Relaxed surfaces of BaCa11N6 (C2/m)

Miller indices refer to the conventional cell with roughly a = 32.2 Å, b = 7.4 Å, c = 7.3 Å, beta = 103.2°. A slab's termination, or an adsorbate's site, needn't be the most stable one. Unless it was free, the lattice is the bulk crystal's, which may come from another functional.

A (11-1) slab (4 Ba, 44 Ca and 24 N atoms), relaxed in r2SCAN+rVV10 with the first 36 atoms held:
72
Lattice="10.3927 0 0 -5.2086 15.6695 0 0 0 23.9751" pbc="T T F"
Ca 2.427 0.138 10.558
Ca 0.159 2.416 10.558
Ca 7.612 5.331 10.562
Ca 2.407 10.746 10.585
Ca 0.139 13.014 10.568
N 0 0 10.718
N 2.602 2.547 10.728
N 5.21 5.049 10.701
N -2.604 7.835 10.718
Ba 0.027 7.905 10.685
N -0.026 10.62 10.736
N 2.582 13.123 10.709
Ba 5.157 7.764 10.752
Ca 5.045 2.656 10.868
Ca 2.777 4.924 10.851
Ca -2.428 10.339 10.875
Ca 5.025 13.254 10.879
Ca 2.757 15.532 10.878
Ca 5.061 4.925 13.133
Ca -2.383 7.996 13.096
Ca -0.164 10.34 13.138
Ca 5.025 15.533 13.146
Ca 2.757 2.724 13.157
Ca 2.749 13.253 13.156
N 7.796 0.002 13.316
N 5.186 2.549 13.311
N 2.616 5.244 13.296
N -0.005 7.837 13.316
N -2.625 10.43 13.337
N 5.197 13.125 13.322
Ca 5.358 0.14 13.487
Ca 7.634 2.421 13.477
Ca 0.154 5.333 13.495
Ca 2.373 7.677 13.536
Ca 5.322 10.748 13.499
Ca -2.767 12.949 13.476
Ca 2.854 8.102 7.736
Ca -0.238 4.912 7.849
Ca -2.376 13.315 7.949
Ca -0.25 15.453 7.905
Ca 8.013 2.821 7.992
Ca 4.956 10.246 7.976
Ca 0.184 0.177 8.24
Ca 7.556 7.624 8.225
N 5.137 7.871 8.208
Ca 0.173 10.739 8.246
Ca 2.399 2.386 8.252
N -0.046 2.618 8.253
N 7.837 5.176 8.273
Ca 5.381 5.372 8.259
N 2.628 10.39 8.294
Ca 2.404 12.92 8.258
N -0.034 13.144 8.251
N -2.575 15.631 8.256
Ca 2.428 5.329 15.727
Ca 7.608 0.163 15.781
Ca 5.387 2.371 15.804
N 7.842 2.567 15.765
N -0.009 5.029 15.776
N 2.64 7.871 15.845
N 5.159 10.564 15.807
Ca -2.816 10.745 15.754
Ca 5.384 12.972 15.818
N -2.568 13.144 15.761
N -0.044 15.625 15.782
Ca 2.852 10.282 15.861
Ca 8.032 4.84 16.031
Ca -0.21 2.73 16.109
Ca -0.25 13.317 16.119
Ca -2.365 15.462 16.084
Ba 0.07 7.687 16.2
Ba 5.035 8.063 16.671

A (111) slab (6 Ba, 66 Ca and 36 N atoms), relaxed in r2SCAN+rVV10 with the first 44 atoms held:
108
Lattice="10.3927 0 0 -0.0098 16.5125 0 0 0 30.1028" pbc="T T F"
N 10.385 4.874 12.143
Ca 2.44 4.805 12.341
Ca 7.97 13.141 12.31
Ca 5.04 2.274 12.831
N 2.602 2.459 12.95
N 7.793 10.715 12.95
Ba 0.032 10.771 12.896
Ba 5.162 10.659 13.004
Ca 0.164 2.644 13.068
Ca 2.764 0.113 13.559
Ca 7.617 8.289 13.589
N 5.212 0.043 13.757
N 5.215 8.065 13.81
Ca 2.782 7.993 13.992
Ca 7.631 16.438 13.958
Ca 0.164 5.521 14.503
Ca 10.234 13.855 14.458
N 2.607 5.699 14.623
N 7.772 14.002 14.618
Ca 5.05 5.846 14.722
Ca 5.327 14.355 14.673
Ca 2.432 3.359 15.22
Ca 8.015 11.617 15.156
N 0.005 3.278 15.415
N 0 11.534 15.415
Ca 7.971 3.198 15.61
Ca 2.379 11.452 15.674
Ca 5.353 0.71 16.109
N 7.796 0.858 16.208
Ca 5.066 8.713 16.158
N 2.621 9.067 16.212
Ca 10.239 1.036 16.328
Ca 0.159 9.214 16.372
Ca 7.611 15.075 16.839
Ca 2.762 6.631 16.872
N 5.178 15.003 17.021
N 5.191 6.513 17.074
Ca 2.776 14.78 17.242
Ca 7.639 6.444 17.272
Ca 10.239 3.913 17.762
Ba 5.231 12.41 17.827
N 7.801 4.098 17.881
Ba 10.361 12.298 17.935
N 2.6 12.354 17.881
Ba 0.221 8.563 7.497
Ba 4.894 8.965 7.705
Ca 10.036 0.344 8.013
Ca 5.659 0.606 8.25
N 2.583 8.547 8.244
N 7.84 0.292 8.526
Ca 8.097 14.618 8.738
Ca 2.292 6.418 8.86
N 10.343 6.468 9.015
N 0.062 14.81 9.003
Ca 7.956 6.341 9.126
Ca 2.439 14.679 9.082
Ca 5.493 3.889 9.684
Ca 4.9 12.191 9.706
Ca 10.12 4.225 9.802
Ca 0.264 12.6 9.78
N 7.735 4.161 9.978
N 2.63 12.402 10.013
Ca 2.724 9.954 10.079
Ca 7.717 1.769 10.296
N 5.174 9.903 10.294
N 5.229 1.635 10.394
Ca 2.784 1.543 10.629
Ca 7.565 9.784 10.644
Ca 10.218 7.144 11.221
Ca 0.159 15.56 11.205
N 7.761 7.461 11.333
N 2.628 15.748 11.311
Ca 5.33 7.614 11.386
Ca 5.047 15.899 11.399
Ca 2.414 13.468 12.045
Ca 7.954 5.066 12.068
N 10.354 13.336 12.146
Ca 5.382 4.238 17.911
Ca 8.017 1.748 18.512
Ca 2.385 9.936 18.529
N 0.048 1.705 18.618
N 10.372 9.783 18.67
Ca 2.503 1.482 18.808
Ca 7.91 9.6 18.84
Ca 5.067 15.429 19.448
Ca 5.317 7.073 19.458
N 2.643 15.621 19.541
N 7.726 7.314 19.589
Ca 10.2 7.56 19.709
Ca 0.174 15.978 19.653
N 5.24 4.774 20.161
Ca 7.597 4.986 20.15
Ca 2.81 13.314 20.167
N 5.155 13.093 20.278
Ca 2.966 4.734 20.568
Ca 7.403 13.045 20.805
N 2.824 2.441 20.899
N 7.563 10.706 20.879
Ca 0.376 2.504 20.965
Ca 10.03 10.622 21.043
Ca 5.098 2.706 21.175
Ca 5.274 10.939 21.166
N 0.207 0.412 21.707
Ca 2.447 0.246 21.763
Ca 7.881 8.428 21.773
N 10.116 8.534 21.776
Ca 8.678 0.103 22.478
Ca 1.604 8.126 22.605

A (51-2) slab (8 Ba, 88 Ca and 48 N atoms), relaxed in r2SCAN+rVV10 with the first 57 atoms held:
144
Lattice="16.4346 0 0 -1.6532 16.4217 0 0 0 28.3405" pbc="T T F"
N 14.768 13.872 11.947
N 6.552 14.057 11.893
N 10.672 0.276 11.953
N 4.927 2.949 11.966
N 13.144 2.949 11.966
N 15.616 5.623 11.978
N 1.647 8.264 12.039
N 9.867 8.449 11.985
N 4.1 11.16 11.966
Ca 13.044 0.584 12.497
Ca 1.543 5.917 12.556
Ca 8.813 14.449 12.725
Ca 15.396 3.356 12.802
Ca 3.882 8.8 12.805
Ba 6.586 11.486 12.769
Ca 5.029 0.703 12.885
Ca 7.186 3.097 12.898
Ca 9.956 6.098 12.909
Ca 0.606 14.076 12.896
Ca 12.135 8.423 12.965
Ca 14.921 11.642 12.967
N 7.403 0.765 13.512
N 0.812 11.652 13.534
N 12.309 6.117 13.555
Ca 3.138 11.662 14.1
Ca 5.925 14.881 14.102
Ca 9.757 0.784 14.158
Ca 12.527 3.785 14.17
Ca 14.684 6.179 14.182
Ca 1.019 9.228 14.171
Ca 4.317 3.526 14.266
Ca 9.247 8.855 14.342
Ba 11.473 11.818 14.298
Ca 14.177 14.504 14.262
Ca 1.735 0.965 14.511
Ca 6.669 6.298 14.57
N -0.023 15.04 15.028
N 4.097 1.259 15.089
N 6.569 3.933 15.101
N 14.786 3.933 15.101
N 9.041 6.606 15.114
N 3.291 9.432 15.12
N 13.959 12.143 15.101
N 8.193 14.855 15.082
N 11.507 9.247 15.174
Ca 6.468 1.568 15.633
Ca 11.403 6.901 15.691
Ca 8.821 4.339 15.937
Ca 13.742 9.783 15.941
Ba 0.011 12.469 15.904
Ca 2.238 15.432 15.86
Ca 14.889 1.686 16.021
Ca 0.61 4.08 16.033
Ca 3.381 7.081 16.045
Ca 10.465 15.059 16.032
Ca 5.56 9.406 16.101
Ca 8.346 12.625 16.103
Ca 15.209 6.839 7.488
Ca 11.46 3.494 7.737
Ba 8.225 9.857 7.932
Ca 1.106 1.497 8.128
Ca 5.958 6.853 8.17
Ca 10.959 12.515 8.244
Ca 13.289 15.354 8.332
Ca 3.416 4.286 8.391
N 10.693 10.25 8.871
Ba 13.229 10.365 8.882
N 13.103 13.049 8.916
N 3.204 1.962 8.982
N 5.685 4.742 9.029
N 8.082 7.362 8.999
N -0.845 15.782 8.983
N 11.8 1.967 9.095
N 0.039 7.111 9.121
N 5.113 12.666 9.209
Ca 1.492 16.056 9.28
Ca 8.015 5.056 9.375
Ca 10.381 7.836 9.592
Ca -1.084 13.481 9.634
Ca 5.524 2.425 9.653
Ca 7.176 13.068 9.713
Ca 9.999 16.208 9.694
Ca 13.907 2.086 9.828
Ca 2.222 7.388 9.751
Ca 5.094 10.593 9.763
Ca 0.152 4.963 9.89
N 7.491 10.58 10.371
N 12.379 16.156 10.4
N 2.481 5.09 10.453
Ca 9.758 10.661 10.972
Ca 4.325 13.519 11.039
Ca 12.503 13.851 11.042
Ca 10.902 2.561 11.103
Ca 2.671 2.779 11.123
Ca 4.795 5.226 11.136
Ca 7.582 8.307 11.072
Ba 1.706 10.851 11.056
Ca 14.689 16.221 11.115
Ca -0.63 7.85 11.167
Ca 13.251 5.292 11.405
Ca 6.669 16.379 11.378
N 0.773 1.786 16.746
N 5.777 7.056 16.739
N 10.626 12.691 16.76
Ca 3.143 1.797 17.282
Ca 5.979 4.745 17.323
Ca 8.123 7.131 17.34
Ca 10.848 10.258 17.286
Ca 13.011 12.631 17.305
Ca -0.621 15.856 17.299
Ca 14.153 4.579 17.366
Ca 7.562 15.443 17.402
Ca 11.544 1.952 17.532
Ca 2.71 9.788 17.612
Ba 4.658 12.77 17.652
Ca 0.139 7.425 17.759
N 8.274 4.855 18.118
N 2.565 7.483 18.133
N 13.088 10.386 18.075
N 1.636 15.958 18.052
N 5.016 10.092 18.209
N 13.918 2.265 18.257
N 9.83 16.022 18.261
N -0.025 4.975 18.353
N 7.31 13.15 18.441
Ca 13.728 0.006 18.839
Ca -0.179 2.633 18.82
Ca 4.828 7.863 18.811
Ca 2.219 5.392 18.933
Ca 7.036 10.805 18.929
Ca 12.902 8.203 19.03
Ca 3.759 16.4 19.037
Ca 8.304 2.806 19.131
Ca 10.316 5.075 19.155
Ba 9.848 13.397 19.214
Ca 15.107 10.287 19.281
N 15.081 8.039 19.382
N 10.65 2.76 19.539
Ca 1.801 14.107 19.454
N 4.051 14.275 19.573
Ca 10.557 0.558 20.247
Ca 12.854 3.061 20.241
Ca 15.376 6.049 20.288
Ca 6.108 14.132 20.357

A (31-1) slab (6 Ba, 66 Ca and 36 N atoms), relaxed in r2SCAN+rVV10 with the first 45 atoms held:
108
Lattice="10.3927 0 0 -0.0149 16.5047 0 0 0 30.1004" pbc="T T F"
Ba 5.157 7.359 12.138
N 7.788 7.436 12.128
N 7.781 15.689 12.128
Ca 5.343 15.766 12.334
Ca 2.757 1.818 12.833
N 5.186 1.603 12.924
Ca 2.407 10.241 12.918
Ca 7.634 1.429 13.042
N 10.367 10.075 13.021
Ca 7.965 9.764 13.065
Ca 5.061 3.915 13.504
Ca 0.139 12.399 13.616
N 2.616 4.165 13.759
N 2.582 12.458 13.784
Ca 0.154 4.188 13.976
Ca 5.025 12.529 13.986
Ca 8.009 6.841 14.436
Ca 7.611 15.054 14.486
N -0.005 6.62 14.595
N 5.184 14.873 14.595
Ca 2.757 14.691 14.703
Ca 2.373 6.399 14.753
Ca 5.357 0.711 15.203
Ca 10.229 9.053 15.214
N 7.801 0.782 15.406
N 7.767 9.075 15.43
Ca 10.243 0.841 15.573
Ca 5.322 9.326 15.685
Ca 2.418 3.477 16.124
Ca 2.749 11.811 16.148
N 0.016 3.166 16.168
Ca 7.976 2.999 16.271
N 5.197 11.637 16.265
Ca 7.626 11.423 16.356
Ca 5.025 13.979 16.856
Ba 10.356 5.727 17.071
N 2.595 5.804 17.061
Ba 5.226 5.881 17.052
N 2.587 14.057 17.061
Ca 0.149 14.134 17.267
Ca 7.956 0.186 17.767
Ca 7.606 8.609 17.852
N 10.37 16.476 17.858
N 5.173 8.443 17.955
Ca 2.425 16.302 17.975
Ca 8.124 3.703 8.08
Ca 7.42 12.039 8.05
Ca 2.134 3.465 8.237
Ca 3.021 11.86 8.273
N 10.348 3.779 8.466
Ca 10.067 5.967 8.542
N 5.209 12.101 8.524
Ca 5.5 14.288 8.738
N 7.76 5.816 9.016
Ca 5.362 5.915 9.027
N 7.829 14.085 9.031
Ca 10.214 14.237 9.072
Ca 2.912 8.548 9.45
Ca 2.3 0.17 9.683
Ca 7.5 8.078 9.719
N 5.132 8.198 9.796
Ca 8.052 16.336 9.791
N 0.034 16.439 9.931
Ca 0.073 2.309 10.263
Ca 5.105 10.627 10.265
N 2.561 2.437 10.383
N 2.618 10.726 10.425
Ca 5.02 2.484 10.581
Ca 0.172 10.945 10.662
N 5.149 4.78 11.233
Ca 7.576 5.122 11.226
Ca 7.97 13.421 11.247
Ca 2.774 4.647 11.344
N 0.039 13.219 11.342
Ca 2.438 13.074 11.435
Ca 10.221 15.557 12.031
Ba 0.002 7.528 12.096
Ca 2.789 8.164 17.908
Ca 10.2 2.296 18.495
N 7.765 2.476 18.632
Ca 5.386 10.771 18.574
N 7.823 10.78 18.641
Ca 5.293 2.645 18.899
Ca 10.287 10.931 18.851
Ca 2.773 5.278 19.457
Ca 2.451 13.471 19.456
N 5.163 5.02 19.629
N 0.052 13.259 19.581
Ca 7.988 13.008 19.689
Ca 7.574 4.668 19.829
Ca 5.004 7.395 20.148
N 2.616 7.584 20.146
Ca 0.171 15.567 20.162
N 2.55 15.758 20.186
Ca 0.354 7.683 20.648
Ca 4.834 15.788 20.602
N 4.995 1.568 20.932
Ca 7.428 1.591 20.978
Ca 8.15 9.94 21.002
N 0.229 9.962 20.956
Ca 2.515 9.703 21.125
Ca 2.696 1.32 21.151
N 8.003 12.029 21.746
Ca 10.247 12.168 21.8
N 7.611 3.656 21.889
Ba 5.166 3.916 22.221
Ca 6.105 12.327 22.579
Ba 9.596 3.977 22.952

A (42-1) slab (8 Ba, 88 Ca and 48 N atoms), relaxed in r2SCAN+rVV10 with the first 57 atoms held:
144
Lattice="16.4298 0 0 1.6255 16.4245 0 0 0 28.3426" pbc="T T F"
N 7.382 4.156 11.947
N 9.856 1.478 11.975
N 15.606 4.15 11.966
N 4.947 6.974 11.968
N 2.454 9.69 11.975
N 10.669 9.69 11.975
N 16.391 12.406 11.981
N 5.731 15.23 11.984
N 13.956 15.224 12.002
Ca 12.223 1.163 12.514
Ca 7.318 6.485 12.463
Ca 2.359 12.144 12.517
Ca 9.651 3.754 12.797
Ca 15.733 6.365 12.844
Ca 4.64 9.25 12.843
Ba 13.176 9.517 12.76
Ca 16.212 14.783 12.822
Ca 4.218 1.038 12.914
Ca 1.449 3.982 12.862
Ca 10.786 12.017 12.922
Ca 7.996 15.075 12.914
N 6.571 0.985 13.543
N 1.658 6.297 13.48
N 13.109 12.097 13.605
Ca 8.924 0.932 14.172
Ca 6.771 3.32 14.171
Ca 3.981 6.378 14.163
Ca 10.126 9.145 14.242
Ca 15.464 12.029 14.241
Ca 13.318 14.412 14.223
Ca 14.985 3.612 14.263
Ba 1.591 8.878 14.326
Ca 5.116 14.641 14.288
Ca 0.918 0.807 14.571
Ca 12.408 6.251 14.568
Ca 7.449 11.91 14.622
N 3.285 0.493 15.111
N 0.811 3.171 15.083
N 9.035 3.165 15.101
N 14.806 5.989 15.104
N 4.098 8.705 15.111
N 12.313 8.705 15.111
N 9.82 11.421 15.117
N 7.385 14.239 15.138
N 15.59 14.245 15.12
Ca 0.747 5.5 15.599
Ca 5.652 0.178 15.65
Ca 12.218 11.159 15.653
Ca 3.08 2.769 15.933
Ba 6.605 8.532 15.895
Ca 14.077 0.053 16.049
Ca 11.308 2.997 15.998
Ca 9.162 5.38 15.98
Ca 14.5 8.264 15.979
Ca 9.641 13.798 15.958
Ca 4.215 11.032 16.058
Ca 1.425 14.09 16.05
Ba 15.757 10.931 7.32
Ca 5.632 3.635 7.742
Ca 6.978 11.283 7.892
Ca 8.715 0.236 7.962
Ca 12.497 14.214 7.963
Ca 0.248 0.212 8.128
Ca 11.72 5.639 8.182
Ca 14.089 2.821 8.359
Ca 9.166 8.305 8.358
Ca 4.235 13.857 8.401
N 8.971 10.686 8.911
N 16.353 2.345 8.987
N 13.841 5.111 8.979
N 11.46 7.81 9.008
N 17.256 11.061 8.993
N 6.507 13.287 9.019
N 3.973 16.144 8.996
N 12.263 16.174 8.969
N 5.988 5.139 9.119
Ca 2.261 2.046 9.344
Ca 13.789 7.441 9.304
Ca 8.863 13.073 9.325
Ba 3.204 10.483 9.444
Ca 16.185 4.702 9.636
Ca 5.908 7.311 9.643
Ca 11.255 10.232 9.584
Ca 6.337 15.741 9.637
Ca 10.824 2.036 9.818
Ca 8.122 4.986 9.782
Ca 14.582 16.089 9.814
Ca 17.358 13.149 9.868
N 8.242 7.35 10.347
N 13.125 1.955 10.39
N 3.271 13.055 10.454
Ca 16.645 10.198 11.026
Ca 15.481 1.89 11.11
Ca 13.323 4.297 11.118
Ca 5.123 4.588 11.128
Ca 10.526 7.391 11.115
Ca 3.46 15.359 11.145
Ba 8.145 9.908 11.197
Ca 5.585 12.967 11.157
Ca 11.656 15.603 11.197
Ca 7.474 1.822 11.417
Ca 2.561 7.257 11.453
Ca 14.057 12.855 11.461
N 0.017 0.027 16.708
N 11.446 5.262 16.69
N 6.578 11.104 16.77
Ca 0.234 2.342 17.333
Ca 13.809 5.395 17.293
Ca 3.964 16.374 17.298
Ca 8.382 2.568 17.377
Ca 8.898 11.07 17.41
Ca 6.742 13.403 17.353
Ca 3.529 8.231 17.548
Ca 15.068 13.644 17.531
Ba 11.4 7.853 17.556
Ca 5.712 5.357 17.709
Ca 12.474 16.096 17.769
N 2.487 2.187 18.08
N 13.781 7.596 18.091
N 9 13.29 18.1
N 14.882 16.004 18.132
N 5.806 7.806 18.165
N 3.414 10.596 18.15
Ca 17.371 10.858 18.168
N 17.396 13.352 18.186
N 10.655 2.137 18.338
N 8.17 4.984 18.319
Ca 10.494 4.465 18.806
Ca 5.637 10.144 18.782
Ca 17.135 15.595 18.782
Ca 12.919 1.698 18.912
Ca 3.069 12.77 18.918
Ca 13.967 9.809 18.987
Ca 4.575 1.805 19.057
Ca 2.753 4.216 19.144
Ca 7.767 7.206 19.129
Ca 8.865 15.393 19.085
Ca 11.018 13.261 19.246
N 4.986 3.967 19.345
N 16.049 9.522 19.286
N 11.045 15.505 19.44
Ba 16.002 7.262 19.617
Ca 7.001 4.01 20.245
Ca 9.697 1.087 20.302

A (221) slab (8 Ba, 88 Ca and 48 N atoms), relaxed in r2SCAN+rVV10 with the first 57 atoms held:
144
Lattice="16.4298 0 0 -1.6566 16.4292 0 0 0 28.3258" pbc="T T F"
N 5.766 2.266 11.923
N 13.971 2.26 11.905
N 0.006 4.94 11.934
N 10.676 7.614 11.946
N -0.822 13.154 11.934
N 7.393 13.154 11.934
N 9.833 16.062 11.893
N 2.471 7.62 11.964
N 4.953 10.247 11.976
Ca 2.36 5.257 12.48
Ca 7.276 10.704 12.49
Ca 12.188 16.37 12.453
Ba 9.9 13.462 12.677
Ca 5.83 0.061 12.834
Ca 8.022 2.374 12.848
Ca -0.194 2.666 12.756
Ca 4.744 7.995 12.795
Ca 10.784 5.382 12.879
Ca 12.946 7.771 12.873
Ca -0.727 10.832 12.894
Ca 1.365 13.291 12.899
N 13.151 5.434 13.502
N 1.671 10.924 13.484
N 6.544 16.373 13.52
Ca 10.599 0.036 14.109
Ca 13.356 3.096 14.131
Ca 15.518 5.485 14.124
Ca 6.851 14.006 14.105
Ca 5.128 2.872 14.208
Ca 10.066 8.202 14.247
Ca 1.85 8.494 14.156
Ca 4.042 10.807 14.17
Ba 14.745 13.835 14.327
Ca 2.596 0.163 14.514
Ca 7.512 5.611 14.523
Ca 12.457 10.927 14.551
N 4.919 0.621 15.028
N 7.401 3.248 15.04
N 15.625 3.254 15.058
N 9.866 5.928 15.069
N 4.106 8.602 15.081
N 12.33 8.608 15.099
N 14.812 11.235 15.111
N 0.822 14.142 15.069
N 9.037 14.142 15.069
Ca 7.274 0.929 15.588
Ca 12.219 6.245 15.615
Ca 0.705 11.692 15.625
Ba 3.329 14.45 15.812
Ca 9.665 3.654 15.891
Ca 14.603 8.983 15.93
Ca 15.689 1.049 15.969
Ca 1.451 3.361 15.983
Ca 4.213 6.37 16.014
Ca 6.375 8.759 16.008
Ca 9.132 11.82 16.029
Ca 11.224 14.279 16.034
Ba 11.838 11.52 7.474
Ca -0.508 6.99 7.694
Ca 1.883 0.853 8.034
Ca 6.834 6.179 8.104
Ca 4.247 3.628 8.34
Ca 9.112 8.991 8.398
Ca 14.046 14.65 8.388
N 13.856 12.204 8.839
N 3.995 1.332 8.923
N 11.405 9.451 8.947
N -0.059 15.132 8.85
N 6.559 4.044 8.956
N 8.934 6.669 8.977
N 12.627 1.033 9.113
N 0.924 6.481 9.09
N 5.831 11.923 9.241
Ba -0.021 12.444 9.227
Ca 2.259 15.491 9.234
Ca 8.872 4.34 9.273
Ca 13.643 9.854 9.482
Ca 6.334 1.73 9.613
Ca 11.267 7.113 9.59
Ca 14.66 1.384 9.701
Ca 3.072 6.767 9.716
Ca 7.95 12.225 9.709
Ca 10.793 15.415 9.672
Ca 0.96 4.347 9.771
Ca 5.849 9.783 9.772
N 3.326 4.432 10.398
N 8.256 9.845 10.437
N 13.209 15.32 10.48
Ca 11.716 1.847 10.929
Ba 4.86 12.879 11.044
Ca 13.397 13.008 11.002
Ca 3.471 2.123 11.074
Ca 5.65 4.534 11.07
Ca 0.192 7.215 11.113
Ca 8.401 7.512 11.116
Ca 10.553 9.898 11.083
Ca -0.89 15.432 11.053
Ca 14.09 4.602 11.378
Ca 7.521 15.584 11.401
Ca 2.626 9.947 11.456
N 1.595 1.006 16.701
N 11.551 11.932 16.697
N 6.557 6.457 16.753
Ca 4.028 1 17.297
Ca 14.951 3.875 17.307
Ca 6.794 4.091 17.286
Ca 8.942 6.455 17.3
Ca 3.469 9.267 17.346
Ca 11.732 9.478 17.307
Ca 13.915 11.797 17.314
Ca 0.218 15.075 17.258
Ca 12.45 1.116 17.54
Ca 0.901 6.648 17.519
Ba 8.093 14.744 17.551
Ca 5.914 12.008 17.658
N 9.09 4.177 18.071
N 14.002 9.536 18.103
N 8.332 12.157 18.127
N 2.397 15.153 18.087
N 0.815 4.278 18.228
N 14.77 1.581 18.273
N 3.247 6.957 18.265
N 5.745 9.667 18.342
N 10.645 15.149 18.417
Ca 0.683 1.943 18.743
Ca 5.587 7.325 18.809
Ca 10.51 12.688 18.759
Ca 3.056 4.685 18.853
Ca 11.181 4.346 19.024
Ca 8.002 10.073 18.952
Ca 2.219 12.935 18.96
Ca 9.09 2.152 19.137
Ca 14.038 7.486 19.146
Ca -0.349 9.756 19.099
N 4.436 12.813 19.21
Ba 13.069 15.5 19.224
Ca 4.375 15.085 19.3
N 11.463 2 19.479
N -0.024 7.439 19.52
Ca 13.659 2.399 20.214
Ca -0.093 5.229 20.225
Ca 2.182 7.779 20.232
Ca 4.7 10.837 20.222
Ca 9.736 16.28 20.323

A (310) slab (8 Ba, 88 Ca and 48 N atoms), relaxed in r2SCAN+rVV10:
144
Lattice="14.6938 0 0 -3.6909 19.1599 0 0 0 27.8796" pbc="T T F"
N 9.251 17.991 8.375
N 9.257 5.44 8.507
N 1.949 5.488 8.49
Ba 11.117 0.026 8.758
Ba 0.12 19.089 9.185
Ca 1.859 3.578 9.416
Ca 0.243 6.405 9.384
Ca 7.566 6.387 9.399
Ca 10.829 19.042 9.426
Ca 9.184 3.55 9.455
Ca 3.552 6.397 9.524
Ca 10.875 6.38 9.503
Ca 9.168 16.133 9.476
Ca 12.891 3.333 9.715
Ca -0.137 12.726 9.73
Ca 3.75 12.719 9.729
Ca 7.202 12.724 9.729
Ca 11.101 12.722 9.743
Ca -1.885 15.918 9.728
Ca 5.477 15.923 9.726
Ca 1.866 16.041 9.72
Ca 3.59 19.081 9.709
Ca 5.534 3.295 9.754
Ca 1.824 9.626 9.763
Ca 9.16 9.636 9.757
Ca 5.492 9.749 9.775
Ca -1.852 9.75 9.775
N 5.51 1.012 10.755
N 12.935 1.2 10.761
N -0.068 4.405 10.844
N 0.01 16.964 10.808
N 7.26 4.36 10.889
N -0.047 10.721 10.925
N 3.672 10.716 10.926
N 7.292 10.723 10.927
N 11.024 10.716 10.927
N -1.863 13.813 10.899
N 5.46 13.801 10.897
N 7.236 16.85 10.894
N 11.104 17.003 10.93
N 3.632 17.055 10.906
N 3.742 4.238 11.009
N 11.071 4.261 10.999
N 1.849 7.673 10.982
N 9.169 7.672 10.967
Ca 9.068 18.146 11.786
Ca 1.812 5.462 11.912
Ca 9.164 5.469 11.909
Ca 1.747 18.112 12.132
Ca 11.367 2.249 12.239
Ca 5.476 11.752 12.244
Ca 3.983 2.271 12.316
Ca 12.892 5.13 12.32
Ca -1.863 11.747 12.252
Ca -1.839 17.824 12.321
Ca 5.587 17.795 12.34
Ba 0.08 2.218 12.37
Ca 5.519 5.142 12.361
Ca 0.216 8.643 12.407
Ca 3.425 8.677 12.426
Ca 7.547 8.653 12.406
Ca 10.762 8.68 12.406
Ca 1.806 11.489 12.404
Ca 9.146 11.49 12.398
Ca -0.24 15.021 12.371
Ca 7.152 15.018 12.357
Ca 3.887 15.057 12.405
Ca 11.178 15.099 12.371
Ba 7.41 2.286 12.513
N 5.491 3.23 13.944
N 12.859 3.24 13.936
N 5.514 15.95 13.921
N -1.829 15.96 13.901
N 1.794 9.67 13.979
N 9.145 9.68 13.959
Ba 10.94 4.184 15.367
Ca 12.831 1.328 15.519
Ba 3.576 4.252 15.51
Ca 9.072 7.834 15.54
Ca 3.481 10.531 15.509
Ca 0.205 10.609 15.509
Ca 7.507 10.612 15.523
Ca 10.772 10.573 15.474
Ca -1.841 14.141 15.476
Ca 5.513 14.14 15.482
Ca -0.251 16.987 15.473
Ca 3.897 16.95 15.474
Ca 7.112 16.977 15.474
Ca 11.234 16.953 15.453
Ca 5.458 1.34 15.559
Ca -0.327 4.2 15.564
Ca 6.983 4.222 15.641
Ca 1.804 7.806 15.559
Ca 1.828 13.883 15.628
Ca 9.183 13.878 15.636
Ca 12.912 7.518 15.748
Ca 1.844 1.008 15.967
Ca 9.186 1.001 15.971
Ca 5.591 7.484 16.094
N -0.086 2.232 16.871
N 7.279 2.209 16.88
N -1.884 17.957 16.898
N 5.49 17.958 16.913
N 3.724 2.065 17.036
N 11.09 2.11 16.991
N 3.555 8.627 16.95
N 11.027 8.575 16.974
N 7.423 8.78 16.986
N 1.828 11.817 16.981
N 9.199 11.829 16.983
N 0.013 14.909 16.955
N 3.635 14.914 16.953
N 7.367 14.907 16.953
N 10.987 14.914 16.954
N 5.415 5.27 17.119
N 12.84 5.458 17.124
N -0.045 8.665 17.072
Ca 12.815 3.175 18.125
Ca 0.103 12.904 18.15
Ca 3.558 12.908 18.136
Ca 1.817 15.879 18.105
Ca 9.167 15.881 18.105
Ca -1.859 16.004 18.117
Ca 5.499 15.994 18.123
Ca 5.459 3.137 18.165
Ca 11.069 6.549 18.17
Ca 12.793 9.589 18.16
Ca 1.85 9.712 18.151
Ca 9.182 9.707 18.153
Ca 7.457 12.906 18.151
Ca 10.909 12.911 18.151
Ca 0.104 0.073 18.355
Ca 7.475 0.09 18.377
Ca 9.166 2.92 18.424
Ca 5.491 9.497 18.403
Ca 3.413 0.065 18.496
Ca 10.784 0.083 18.481
Ca 1.797 2.892 18.464
Ca 3.83 6.588 18.453
Ba -0.155 6.541 18.695
Ba 7.232 6.444 19.121
N 1.707 0.982 19.39
N 9.093 1.03 19.372
N 5.408 7.639 19.505
